Relaxed structures from a DFT study of a Si dangling bond (backed by three C) near the interface of SiO2 on the polar faces of 4H-SiC

They can include metastable forms and reference structures, such as a clean host or a free molecule. Learned potentials proposed many of the starting structures, and made any amorphous part.

A reaction's end (C91H9O63Si120, charge +1), relaxed in HSE06:
283
Lattice="11.0972 0 0 -0.4268 11.089 0 -0.8096 0.6209 25.9901" pbc="T T T"
C 4.06 4.634 0.513
C 3.169 7.625 0.638
C 7.965 1.047 0.743
C 4.936 1.634 0.659
C 0.971 5.3 0.733
C 6.156 6.863 0.714
C 8.275 9.031 0.714
C 10.852 0.113 0.78
C 1.888 2.381 0.773
C 10.015 3.051 0.804
C 7.034 3.891 0.791
C 9.186 6.068 0.816
C 0.184 8.29 0.817
C 5.307 9.817 0.793
C 2.319 10.561 0.772
Si 3.629 2.898 1.24
Si 2.753 5.852 1.177
Si 5.737 5.13 1.3
Si 4.877 8.086 1.339
Si 7.036 10.327 1.279
Si 1.461 0.661 1.39
Si 6.598 2.176 1.359
Si 0.608 3.579 1.394
Si 8.739 4.32 1.399
Si -0.224 6.584 1.445
Si 7.855 7.322 1.356
Si 1.896 8.819 1.352
Si 9.982 9.5 1.386
Si 4.036 11.043 1.369
Si 9.635 1.365 1.509
C 2.752 5.843 3.132
C 6.596 2.151 3.246
C 3.622 2.898 3.17
C 5.729 5.111 3.203
C 7.877 7.319 3.242
C 4.879 8.072 3.225
C 1.907 8.805 3.242
C 7.036 10.312 3.2
C 4.036 11.036 3.25
C 1.47 0.667 3.271
C 9.603 1.387 3.344
C 0.621 3.609 3.274
C 8.737 4.357 3.273
C -0.22 6.571 3.3
C 10.001 9.52 3.269
Si 5.311 3.387 3.844
Si 2.343 4.126 3.822
Si 4.449 6.341 3.824
Si 6.593 8.571 3.837
Si 6.173 0.428 3.863
Si 3.187 1.179 3.857
Si 0.212 1.895 3.924
Si 8.299 2.633 3.893
Si 10.446 4.843 3.895
Si 7.439 5.595 3.856
Si 1.499 7.071 3.853
Si 9.583 7.803 3.891
Si 3.608 9.306 3.867
Si 0.62 10.025 3.883
Si 8.727 10.749 3.902
C 5.314 3.381 5.747
C 2.345 4.125 5.737
C 4.454 6.343 5.731
C 6.592 8.564 5.74
C 6.172 0.415 5.757
C 3.186 1.173 5.762
C 0.203 1.897 5.8
C 8.298 2.632 5.776
C 10.444 4.849 5.777
C 7.443 5.595 5.751
C 1.495 7.072 5.753
C 9.586 7.806 5.777
C 3.608 9.303 5.765
C 0.623 10.028 5.78
C 8.726 10.752 5.786
Si 1.484 0.668 6.397
Si 9.58 1.394 6.38
Si 6.586 2.137 6.372
Si 3.615 2.893 6.38
Si 0.643 3.628 6.376
Si 8.729 4.361 6.37
Si 5.73 5.111 6.355
Si 2.764 5.843 6.378
Si -0.214 6.578 6.369
Si 7.866 7.327 6.36
Si 4.886 8.066 6.366
Si 1.908 8.797 6.387
Si 10.013 9.53 6.398
Si 7.016 10.276 6.392
Si 4.039 11.026 6.384
C 5.727 5.114 8.243
C 7.866 7.332 8.243
C 1.482 0.672 8.29
C 9.578 1.391 8.257
C 6.581 2.126 8.259
C 3.615 2.887 8.283
C 0.647 3.629 8.26
C 8.732 4.358 8.256
C 2.761 5.843 8.283
C -0.21 6.581 8.254
C 4.889 8.065 8.266
C 1.907 8.797 8.286
C 10.015 9.534 8.29
C 7.016 10.28 8.288
C 4.037 11.022 8.284
Si 10.042 3.104 8.839
Si 6.99 3.858 8.826
Si 9.165 6.115 8.823
Si 7.875 0.918 8.907
Si 4.882 1.652 8.93
Si 1.914 2.401 8.914
Si 4.037 4.609 8.909
Si 1.057 5.346 8.902
Si 6.165 6.833 8.882
Si 3.193 7.568 8.91
Si 0.2 8.298 8.902
Si 8.297 9.047 8.899
Si 5.31 9.786 8.915
Si 2.335 10.526 8.906
Si -0.661 11.268 8.898
C 10.054 3.092 10.707
C 6.98 3.847 10.68
C 9.166 6.115 10.687
C 7.877 0.924 10.821
C 1.911 2.411 10.825
C 4.041 4.611 10.821
C 1.059 5.337 10.827
C 6.169 6.832 10.784
C 3.198 7.571 10.819
C 0.194 8.285 10.815
C 8.297 9.047 10.798
C 5.31 9.788 10.823
C 2.329 10.53 10.795
C -0.664 11.277 10.792
C 4.875 1.653 10.862
Si 8.728 4.344 11.072
Si 1.475 0.677 11.395
Si 9.585 1.421 11.439
Si 6.597 2.161 11.431
Si 0.608 3.612 11.434
Si 5.773 5.096 11.379
Si 2.777 5.848 11.444
Si -0.251 6.538 11.373
Si 7.881 7.303 11.381
Si 1.909 8.81 11.406
Si 10.012 9.552 11.384
Si 7.018 10.282 11.434
Si 3.601 2.906 11.493
Si 4.906 8.066 11.458
Si 4.023 11.002 11.473
C 8.709 4.316 12.803
C 1.481 0.685 13.254
C 5.825 5.084 13.263
C -0.238 6.648 13.323
C 7.91 7.268 13.284
C 1.908 8.842 13.278
C 10.018 9.598 13.253
C 7.019 10.284 13.325
C 9.574 1.457 13.424
C 6.592 2.171 13.366
C 0.572 3.613 13.402
C 2.798 5.87 13.351
C 4.926 8.064 13.402
C 4.022 10.995 13.399
C 3.573 2.936 13.462
Si 7.633 5.433 13.79
Si 9.567 7.903 13.837
Si 8.297 2.83 13.856
Si 10.121 4.537 13.872
Si 4.573 6.307 13.921
Si 1.524 7.147 13.886
Si 0.627 10.065 13.881
Si 8.718 10.788 13.931
Si 6.163 0.428 13.968
Si 3.162 1.158 13.963
Si 0.227 1.848 13.992
Si 5.338 3.423 13.959
Si 6.664 8.533 13.962
Si 3.58 9.242 14.038
Si 2.25 4.213 14.051
H -0.321 6.115 14.319
C 8.68 4.332 15.142
H 1.299 7.17 15.326
O 4.804 6.166 15.543
O 9.542 7.966 15.464
O 0.673 10.219 15.521
O 6.067 0.453 15.58
O 2.949 1.034 15.589
O 0.427 1.655 15.646
O 5.519 3.636 15.582
O 6.998 8.564 15.588
O 3.328 8.943 15.644
O 8.733 10.521 15.557
O 1.954 4.515 15.651
Si 8.483 9.017 16.139
Si 1.531 0.544 16.227
H 8.682 4.348 16.228
Si 5.182 4.917 16.518
H 10.394 1.772 17.104
Si 2.388 5.148 17.098
O 2.44 6.762 17.073
Si 3.079 8.257 17.116
Si 6.22 0.753 17.151
O 7.452 1.777 17.322
O 3.864 4.567 17.375
O 6.262 5.281 17.649
O 4.884 1.461 17.741
O 8.757 8.944 17.696
O 4.535 8.194 17.79
O 1.219 11.494 17.821
O 6.071 10.404 17.852
O 10.01 1.54 17.956
O 2.077 9.107 18.055
O 1.5 4.602 18.326
Si 8.602 2.158 18.395
O 8.713 3.783 18.496
Si 5.577 9.076 18.642
O 8.943 6.478 18.702
Si 8.388 7.984 18.943
Si 1.473 10.321 18.945
O 6.778 8.075 19.038
Si 4.543 2.22 19.139
Si 5.874 5.039 19.25
O 2.984 2.616 19.258
O 5.475 3.488 19.398
Si 8.695 5.072 19.483
Si 1.882 3.718 19.652
H 4.823 5.938 19.715
O 0.064 10.016 19.654
O 8.164 1.467 19.786
O 4.859 9.568 19.983
O 7.219 5.227 20.126
O 0.528 3.011 20.182
O 2.508 10.66 20.16
O 4.949 1.17 20.284
O 9.049 8.589 20.267
O 9.785 4.848 20.641
Si 4.056 10.772 20.675
Si 10.09 9.688 20.822
O 2.437 4.662 20.871
Si 8.673 1.165 21.286
Si -0.511 3.597 21.293
O 9.243 10.976 21.305
O 9.547 2.458 21.734
O 1.058 6.698 21.764
O -0.236 9.013 22.073
O 7.351 0.938 22.21
Si 1.66 5.248 22.176
O 4.523 10.684 22.22
O 0.42 4.217 22.483
Si 0.2 7.634 22.768
Si 5.627 11.53 23.071
O 9.978 6.79 23.224
O 2.54 5.497 23.509
O 5.225 1.57 23.844
O 8.835 4.463 24.129
O 1.151 7.92 24.051
O 4.122 3.701 24.243
O 9.758 2.033 24.339
O 5.078 5.996 24.328
O 3.937 8.187 24.288
O 6.678 8.248 24.304
O 6.168 10.653 24.302
O 2.628 1.585 24.385
O 2.383 10.119 24.352
O 8.713 10.379 24.359
O 0.001 11.251 24.354
Si 9.595 5.878 24.493
Si 3.683 5.175 24.615
Si 4.082 2.205 24.763
Si 5.319 7.517 24.836
Si 2.442 8.565 24.778
Si 7.316 9.675 24.849
Si 1.5 11.325 24.919
Si 9.633 11.63 24.907
Si 8.798 3.123 25.069
O -0.095 5.668 25.313
O 7.449 2.144 25.359
O 8.558 6.765 25.376
H 0.996 3.01 25.669
H 6.255 4.5 25.686
H -0.647 8.865 25.713
H 4.468 10.449 25.691
